Relaxed structures: Pnma SrHfO3(001) on Cmce P(010)

1 cell of SrHfO3(001) on 3 of P(010), with [100] along [10-1]; the film is strained by −1.3% and −4.9% in the plane and +2.4% along its normal. The learned potential PET-MAD placed the film on the substrate, for up to three pairs of terminations. DFT then relaxed up to 6 Å on each side of the interface, with the rest of the substrate held and the rest of the film rigid, and the same atoms of each slab alone.

The interface (14 Hf, 42 O, 60 P and 14 Sr atoms), relaxed in r2SCAN+rVV10:
130
Lattice="3.2871 4.4837 0 -6.5743 4.4837 0 0 0 60.48" pbc="T T F"
P -0.008 0.436 7.456
P -1.651 1.893 7.463
P -3.295 4.92 7.456
P -0.008 4.92 7.456
P -4.939 6.376 7.463
P -1.651 6.376 7.463
P -3.296 4.137 9.549
P -0.009 4.137 9.549
P -3.296 8.621 9.549
P -1.651 2.674 9.553
P 1.636 2.674 9.553
P -1.651 7.158 9.553
P 0 1.855 12.769
P -4.931 4.871 12.769
P -1.644 4.871 12.769
P 1.644 4.871 12.769
P -3.287 6.339 12.769
P 0 6.339 12.769
P -3.287 2.629 14.88
P 0 2.629 14.88
P -4.931 4.097 14.88
P -1.644 4.097 14.88
P 1.644 4.097 14.88
P -3.287 7.112 14.88
P 0 0.387 18.098
P -1.644 1.855 18.098
P -3.287 4.871 18.098
P 0 4.871 18.098
P -4.931 6.339 18.098
P -1.644 6.339 18.098
P -1.644 2.629 20.209
P 1.644 2.629 20.209
P -3.287 4.097 20.209
P 0 4.097 20.209
P -1.644 7.112 20.209
P -3.287 8.58 20.209
P 0 1.855 23.428
P -4.931 4.871 23.428
P -1.644 4.871 23.428
P 1.644 4.871 23.428
P -3.287 6.339 23.428
P 0 6.339 23.428
P -3.287 2.629 25.539
P 0 2.629 25.539
P -4.931 4.097 25.539
P -1.644 4.097 25.539
P 1.644 4.097 25.539
P -3.287 7.112 25.539
P 0.004 0.557 28.652
P -1.632 2.055 28.708
P -3.27 5.022 28.782
P 0.014 5.052 28.773
P -4.912 6.492 28.783
P -1.637 6.511 28.824
P -1.619 2.753 30.845
P -3.301 8.813 30.777
P 1.681 2.809 30.898
P -3.248 4.26 30.899
P 0.01 4.255 30.877
P -1.666 7.339 30.919
O -2.718 2.927 33.465
O -5.872 5.008 33.489
O 0.145 3.351 33.914
Sr 1.65 5.347 33.976
Hf -5.019 6.455 34.442
Sr -1.617 7.577 34.431
Hf -1.644 4.178 34.498
O -3.115 5.619 34.487
O -0.398 5.488 35.647
O 2.424 3.529 35.667
O 0.87 1.359 36.17
O -2.045 3.359 36.212
O -1.543 7.772 36.905
Hf 0.041 6.565 37.337
Hf -3.256 8.816 37.314
Sr 0.134 3.324 37.404
Sr -3.317 5.39 37.382
O 1.672 5.435 37.8
O -1.125 5.515 38.657
O -3.893 7.426 38.687
O -2.778 3.274 38.986
O -5.532 5.162 38.961
O 0.009 3.17 39.842
Hf -1.6 4.34 40.301
Sr 1.741 5.538 40.311
Hf -4.887 6.583 40.302
Sr -1.655 7.63 40.292
O -3.213 5.507 40.759
O 2.331 3.522 41.641
O -0.422 5.407 41.615
O 0.689 1.279 41.911
O -2.066 3.166 41.936
O -1.57 7.748 42.791
Sr 0.097 3.295 43.242
Sr -3.298 5.388 43.26
Hf 0.043 6.582 43.251
Hf -3.244 8.825 43.251
O 1.654 5.413 43.709
O -1.134 5.515 44.564
O -3.887 7.403 44.591
O -2.778 3.274 44.884
O -5.532 5.162 44.859
O 0.009 3.17 45.74
Hf -1.6 4.34 46.199
Sr 1.741 5.538 46.209
Hf -4.887 6.583 46.2
Sr -1.655 7.63 46.19
O -3.213 5.507 46.657
O 2.331 3.522 47.539
O -0.422 5.407 47.513
O 0.689 1.279 47.809
O -2.066 3.166 47.833
O -1.568 7.756 48.723
Sr -3.309 5.375 49.113
Sr 0.09 3.279 49.187
Hf 0.06 6.599 49.164
Hf -3.239 8.855 49.169
O 1.586 5.327 49.622
O -1.163 5.411 50.361
O -3.917 7.344 50.413
O -5.636 5.3 50.749
O -2.695 3.23 50.789
Sr -1.584 1.116 52.121
O -0.068 3.092 52.128
Hf -1.538 4.556 52.088
Hf -4.715 6.741 52.103
Sr -4.873 3.333 52.2
O -3.404 5.266 52.625
O -0.496 5.863 53.047
O -3.839 8.17 53.059

The strained slab of Pnma SrHfO3(001) alone (14 Hf, 42 O and 14 Sr atoms), relaxed in r2SCAN+rVV10:
70
Lattice="3.2871 4.4837 0 -6.5743 4.4837 0 0 0 33.6" pbc="T T F"
O -2.695 2.826 7.005
O -5.936 5.004 6.998
O 0.214 3.429 7.425
Sr 1.674 5.355 7.864
O -3.141 5.579 7.932
Hf -5.061 6.431 7.948
Sr -1.615 7.567 7.921
Hf -1.655 4.131 7.961
O 2.43 3.365 9.323
O -0.517 5.449 9.274
O 0.684 1.346 9.623
O -2.024 3.252 9.675
O -4.773 3.378 10.412
Sr 0.113 3.32 10.936
Sr -3.282 5.419 10.865
Hf 0.029 6.581 10.892
Hf -3.241 8.805 10.889
O 1.65 5.407 11.331
O -1.149 5.549 12.215
O -3.847 7.412 12.258
O -2.771 3.284 12.534
O -5.524 5.172 12.509
O 0.016 3.18 13.39
Hf -1.593 4.35 13.849
Sr -1.647 7.64 13.84
Sr -1.539 1.064 13.859
Hf -4.88 6.593 13.85
O -3.206 5.517 14.307
O 2.338 3.532 15.189
O -0.415 5.417 15.164
O 0.697 1.289 15.459
O -2.059 3.175 15.483
O -1.563 7.758 16.339
Sr 0.104 3.305 16.79
Sr -3.291 5.398 16.808
Hf 0.05 6.592 16.799
Hf -3.236 8.835 16.799
O 1.661 5.423 17.257
O -1.127 5.525 18.111
O -3.88 7.413 18.139
O -2.771 3.284 18.432
O -5.524 5.172 18.407
O 0.016 3.18 19.288
Hf -1.593 4.35 19.747
Hf -4.88 6.593 19.748
Sr -1.647 7.64 19.738
Sr -1.539 1.064 19.757
O -3.206 5.517 20.205
O 2.338 3.532 21.087
O -0.415 5.417 21.061
O 0.697 1.289 21.357
O -2.059 3.175 21.381
O -1.561 7.766 22.271
Sr 0.098 3.289 22.735
Sr -3.302 5.385 22.661
Hf 0.067 6.609 22.712
Hf -3.232 8.865 22.717
O 1.593 5.337 23.17
O -1.156 5.421 23.909
O -3.91 7.354 23.961
O -2.688 3.24 24.337
O -5.629 5.31 24.297
Hf -1.531 4.566 25.636
Sr -1.577 1.126 25.669
O -0.061 3.102 25.676
Sr -4.866 3.343 25.747
Hf -4.707 6.751 25.651
O -3.397 5.276 26.173
O -0.489 5.873 26.595
O -3.832 8.18 26.607

The interface (14 Hf, 42 O, 60 P and 14 Sr atoms), relaxed in r2SCAN+rVV10:
130
Lattice="3.2871 4.4837 0 -6.5743 4.4837 0 0 0 60.48" pbc="T T F"
P -0.008 0.436 7.437
P -1.651 1.893 7.444
P -3.295 4.92 7.437
P -0.008 4.92 7.437
P -4.939 6.376 7.444
P -1.651 6.376 7.444
P -1.651 2.674 9.534
P 1.636 2.674 9.534
P -3.296 4.137 9.529
P -0.009 4.137 9.529
P -1.651 7.158 9.534
P -3.296 8.621 9.529
P 0 1.855 12.749
P -4.931 4.871 12.749
P -1.644 4.871 12.749
P 1.644 4.871 12.749
P -3.287 6.339 12.749
P 0 6.339 12.749
P -3.287 2.629 14.86
P 0 2.629 14.86
P -4.931 4.097 14.86
P -1.644 4.097 14.86
P 1.644 4.097 14.86
P -3.287 7.112 14.86
P 0 0.387 18.079
P -1.644 1.855 18.079
P -3.287 4.871 18.079
P 0 4.871 18.079
P -4.931 6.339 18.079
P -1.644 6.339 18.079
P -1.644 2.629 20.19
P 1.644 2.629 20.19
P -3.287 4.097 20.19
P 0 4.097 20.19
P -1.644 7.112 20.19
P -3.287 8.58 20.19
P 0 1.855 23.409
P -4.931 4.871 23.409
P -1.644 4.871 23.409
P 1.644 4.871 23.409
P -3.287 6.339 23.409
P 0 6.339 23.409
P -3.287 2.629 25.52
P 0 2.629 25.52
P -4.931 4.097 25.52
P -1.644 4.097 25.52
P 1.644 4.097 25.52
P -3.287 7.112 25.52
P 0.008 0.41 28.639
P -1.64 1.901 28.647
P -3.289 4.91 28.728
P -1.631 6.368 28.729
P 0.012 4.898 28.794
P -4.931 6.38 28.792
P -1.64 2.588 30.79
P -3.26 4.099 30.812
P -1.661 7.178 30.812
P -3.279 8.693 30.782
P 1.677 2.689 30.924
P -0.021 4.108 30.926
O -1.861 2.97 33.394
O -3.003 8.333 33.362
O -2.465 5.613 33.902
Sr -4.08 3.435 34.26
Hf -3.913 6.908 34.329
Sr -0.807 1.161 34.41
Hf -0.942 4.394 34.352
O 0.858 3.406 34.458
O -0.071 5.911 35.613
O -4.756 5.475 35.746
O -3.099 7.593 35.973
O -1.641 3.722 36.07
O -0.777 1.176 36.872
Sr 0.827 3.336 37.245
Hf -2.452 2.248 37.288
Hf -5.728 4.518 37.307
Sr -2.422 5.657 37.333
O -4.075 3.402 37.726
O 0.175 5.337 38.613
O -3.621 7.973 38.673
O -1.442 3.091 38.906
O -5.263 5.687 38.931
O -2.476 5.582 39.787
Sr -0.852 1.075 40.236
Hf -0.798 4.512 40.247
Hf -4.085 6.753 40.246
Sr -4.032 3.467 40.255
O 0.876 3.436 40.704
O -0.154 5.935 41.585
O -2.907 7.82 41.56
O -1.796 3.691 41.855
O -4.551 5.578 41.88
O -0.768 1.193 42.736
Hf -2.442 2.27 43.195
Sr 0.791 3.317 43.205
Hf -5.729 4.511 43.195
Sr -2.389 5.708 43.186
O -4.119 3.342 43.653
O 0.202 5.332 44.535
O -3.619 7.928 44.508
O -1.442 3.091 44.804
O -5.263 5.687 44.829
O -2.476 5.582 45.685
Sr -0.852 1.075 46.134
Hf -0.798 4.512 46.145
Hf -4.085 6.753 46.144
Sr -4.032 3.467 46.153
O 0.876 3.436 46.602
O -0.154 5.935 47.483
O -2.907 7.82 47.458
O -1.796 3.691 47.753
O -4.551 5.578 47.778
O -0.818 1.13 48.641
Hf -2.418 2.301 49.113
Sr 0.853 3.354 49.056
Hf -5.745 4.493 49.099
Sr -2.411 5.689 49.142
O -4.097 3.381 49.53
O 0.035 5.295 50.297
O -5.172 5.901 50.464
O -3.439 7.988 50.623
O -1.513 3.086 50.791
Sr -4.081 3.373 52.013
Hf -0.631 4.647 52.022
O -2.467 5.593 51.969
Hf -4.299 6.552 52.072
Sr -0.805 1.092 52.195
O 0.877 3.415 52.552
O 0.247 6.054 53.029
O -5.167 5.151 53.1

The strained slab of Pnma SrHfO3(001) alone (14 Hf, 42 O and 14 Sr atoms), relaxed in r2SCAN+rVV10:
70
Lattice="3.2871 4.4837 0 -6.5743 4.4837 0 0 0 33.6" pbc="T T F"
O -3.01 8.346 6.913
O -1.829 2.973 6.955
O -2.466 5.611 7.442
Sr -4.07 3.445 7.788
Hf -3.875 6.943 7.925
Sr -0.799 1.167 7.989
O 0.871 3.42 8.029
Hf -0.955 4.377 7.958
O -0.082 5.931 9.199
O -4.733 5.496 9.354
O -3.033 7.595 9.553
O -1.637 3.724 9.673
O -0.779 1.164 10.464
Hf -2.455 2.243 10.877
Sr 0.827 3.332 10.852
Hf -5.711 4.524 10.897
Sr -2.423 5.659 10.937
O -4.061 3.41 11.339
O 0.18 5.336 12.209
O -3.611 7.965 12.259
O -1.435 3.092 12.501
O -5.256 5.688 12.526
O -2.469 5.583 13.382
Sr -0.845 1.076 13.831
Hf -0.791 4.513 13.842
Hf -4.078 6.753 13.841
Sr -4.024 3.467 13.851
O 0.884 3.436 14.299
O -0.147 5.935 15.181
O -2.9 7.82 15.155
O -1.788 3.692 15.451
O -4.544 5.579 15.475
O -0.761 1.194 16.331
Hf -2.434 2.271 16.79
Sr 0.798 3.317 16.8
Hf -5.722 4.512 16.79
Sr -2.381 5.708 16.781
O -4.111 3.343 17.248
O 0.209 5.333 18.131
O -3.612 7.928 18.103
O -1.435 3.092 18.399
O -5.256 5.688 18.424
O -2.469 5.583 19.28
Sr -0.845 1.076 19.729
Sr -4.024 3.467 19.749
Hf -0.791 4.513 19.74
Hf -4.078 6.753 19.739
O 0.884 3.436 20.197
O -0.147 5.935 21.078
O -2.9 7.82 21.053
O -1.788 3.692 21.349
O -4.544 5.579 21.373
O -0.811 1.131 22.236
Hf -2.411 2.302 22.708
Sr 0.86 3.355 22.651
Hf -5.738 4.494 22.694
Sr -2.404 5.69 22.737
O -4.09 3.382 23.125
O 0.043 5.296 23.892
O -5.165 5.902 24.059
O -3.432 7.988 24.218
O -1.506 3.087 24.386
Sr -4.074 3.373 25.608
Hf -0.624 4.648 25.618
O -2.46 5.594 25.564
Hf -4.292 6.552 25.668
Sr -0.798 1.092 25.79
O 0.884 3.415 26.148
O 0.255 6.055 26.624
O -5.16 5.152 26.695
